Relaxed surfaces of SrCaS2 (P4/mmm)

Miller indices refer to the conventional cell with roughly a = 4.2 Å, c = 5.9 Å. A slab's termination, or an adsorbate's site, needn't be the most stable one. Unless it was free, the lattice is the bulk crystal's, which may come from another functional.

A (110) slab (5 Ca, 10 S and 5 Sr atoms), relaxed in r2SCAN+rVV10:
20
Lattice="5.858 0 0 0 5.8609 0 0 0 27.1218" pbc="T T F"
S 0 2.93 7.609
Sr 0 0 7.663
S 2.929 0 7.815
Ca 2.929 2.93 7.891
S 0 0 10.605
Ca 2.929 0 10.65
Sr 0 2.93 10.603
S 2.929 2.93 10.681
Sr 0 0 13.561
S 2.929 0 13.561
S 0 2.93 13.561
Ca 2.929 2.93 13.561
S 2.929 2.93 16.441
S 0 0 16.516
Ca 2.929 0 16.472
Sr 0 2.93 16.518
Ca 2.929 2.93 19.23
S 2.929 0 19.307
Sr 0 0 19.459
S 0 2.93 19.512

A (001) slab (3 Ca, 6 S and 3 Sr atoms), relaxed in r2SCAN+rVV10 with the first 4 atoms held:
12
Lattice="4.1443 0 0 0 4.1443 0 0 0 30.045" pbc="T T F"
Sr 0 0 13.558
S 2.072 2.072 13.558
S 0 0 16.487
Ca 2.072 2.072 16.487
Sr 0 0 7.736
S 2.072 2.072 7.743
S 0 0 10.625
Ca 2.072 2.072 10.627
Sr 0 0 19.432
S 2.072 2.072 19.398
Ca 2.072 2.072 22.241
S 0 0 22.387
